Relaxed structures from a DFT study of Si(OEt)4 adsorbed on bare Cu(111)

They can include metastable forms and reference structures, such as a clean host or a free molecule. Learned potentials proposed many of the starting structures, and made any amorphous part.

A slab (C8Cu108H20O4Si), relaxed in vdW-DF2 with the first 54 atoms held:
141
Lattice="13.7917 0 0 -6.8958 11.9439 0 0 0 31.629" pbc="T T F"
Cu 3.065 0 5.271
Cu 7.662 0 5.271
Cu 12.259 0 5.271
Cu 0.766 1.327 5.271
Cu 5.363 1.327 5.271
Cu 9.961 1.327 5.271
Cu -1.533 2.655 5.271
Cu 3.065 2.655 5.271
Cu 7.662 2.655 5.271
Cu 0.767 3.981 5.271
Cu 5.363 3.981 5.271
Cu 9.961 3.981 5.271
Cu -1.533 5.308 5.271
Cu 3.065 5.308 5.271
Cu 7.662 5.308 5.271
Cu -3.831 6.636 5.271
Cu 0.766 6.636 5.271
Cu 5.363 6.636 5.271
Cu -1.533 7.963 5.271
Cu 3.065 7.963 5.271
Cu 7.662 7.963 5.271
Cu -3.831 9.289 5.271
Cu 0.767 9.289 5.271
Cu 5.363 9.289 5.271
Cu -6.13 10.617 5.271
Cu -1.533 10.617 5.271
Cu 3.065 10.617 5.271
Cu 1.533 0 7.439
Cu 6.13 0 7.439
Cu 10.726 0 7.439
Cu -0.766 1.327 7.439
Cu 3.831 1.327 7.439
Cu 8.428 1.327 7.439
Cu 1.533 2.655 7.439
Cu 6.13 2.655 7.439
Cu 10.726 2.655 7.439
Cu -0.766 3.981 7.439
Cu 3.831 3.981 7.439
Cu 8.428 3.981 7.439
Cu -3.065 5.308 7.439
Cu 1.533 5.308 7.439
Cu 6.13 5.308 7.439
Cu -0.767 6.636 7.439
Cu 3.831 6.636 7.439
Cu 8.428 6.636 7.439
Cu -3.065 7.963 7.439
Cu 1.533 7.963 7.439
Cu 6.13 7.963 7.439
Cu -5.363 9.289 7.439
Cu -0.767 9.289 7.439
Cu 3.831 9.289 7.439
Cu -3.065 10.617 7.439
Cu 1.533 10.617 7.439
Cu 6.13 10.617 7.439
Cu 2.284 1.297 9.586
Cu 6.881 1.298 9.589
Cu 11.479 1.301 9.592
Cu -0.017 2.625 9.607
Cu 4.586 2.626 9.585
Cu 9.177 2.626 9.579
Cu 2.28 3.951 9.59
Cu 6.882 3.953 9.588
Cu 11.483 3.952 9.608
Cu -0.018 5.275 9.606
Cu 4.587 5.28 9.582
Cu 9.177 5.282 9.581
Cu -2.312 6.603 9.595
Cu 2.284 6.609 9.58
Cu 6.881 6.608 9.59
Cu -0.018 7.936 9.584
Cu 4.582 7.933 9.589
Cu 9.178 7.937 9.586
Cu -2.317 9.264 9.586
Cu 2.281 9.259 9.588
Cu 6.88 9.261 9.59
Cu -4.613 10.589 9.589
Cu -0.017 10.588 9.589
Cu 4.579 10.584 9.584
Cu -2.314 11.916 9.589
Cu 2.28 11.91 9.582
Cu 6.88 11.913 9.585
Cu 0.753 1.264 11.74
Cu 9.921 1.28 11.722
Cu 3.054 2.604 11.734
Cu 5.342 3.939 11.748
Cu 9.923 3.94 11.729
Cu 3.052 5.274 11.722
Cu 0.75 6.606 11.73
Cu 9.926 6.596 11.736
Cu -1.556 7.931 11.738
Cu 3.039 10.573 11.748
Cu 5.339 11.885 11.732
Cu 5.343 1.283 11.752
Cu 7.635 2.611 11.751
Cu 12.233 2.597 11.771
Cu 0.756 3.93 11.762
Cu -1.557 5.275 11.776
Cu 7.636 5.266 11.753
Cu 5.342 6.593 11.752
Cu 3.044 7.923 11.752
Cu 7.637 7.92 11.753
Cu -3.855 9.246 11.751
Cu 0.743 9.25 11.754
Cu 5.339 9.243 11.752
Cu -1.556 10.575 11.752
Cu 7.64 10.567 11.753
Cu -3.85 11.896 11.753
Cu 0.74 11.899 11.752
H 10.306 2.022 14.436
H 2.12 5.351 14.377
H -3.396 6.039 14.613
O 12.302 2.531 14.667
H 3.358 3.185 14.75
O 0.761 3.814 14.69
O -1.47 5.293 14.725
H 4.789 11.868 14.665
H -1.765 7.955 14.758
C 11.078 1.931 15.206
C 1.845 4.669 15.188
Si -0.781 3.899 15.265
C -2.576 6.034 15.339
C 11.333 0.465 15.547
C 3.031 3.798 15.592
C -2.121 7.454 15.662
H 3.868 4.429 15.904
H 3.511 11.94 15.891
H 1.488 5.27 16.03
H 10.747 2.488 16.089
H -2.957 8.031 16.068
H -2.91 5.515 16.241
H 12.086 0.371 16.333
H 2.766 3.135 16.42
H -1.313 7.442 16.396
O -0.855 3.955 16.917
H 0.276 2.205 17.22
C -0.334 2.91 17.796
H -1.189 2.363 18.204
H 1.353 4.072 18.509
C 0.486 3.547 18.915
H -0.122 4.262 19.472
H 0.84 2.777 19.605
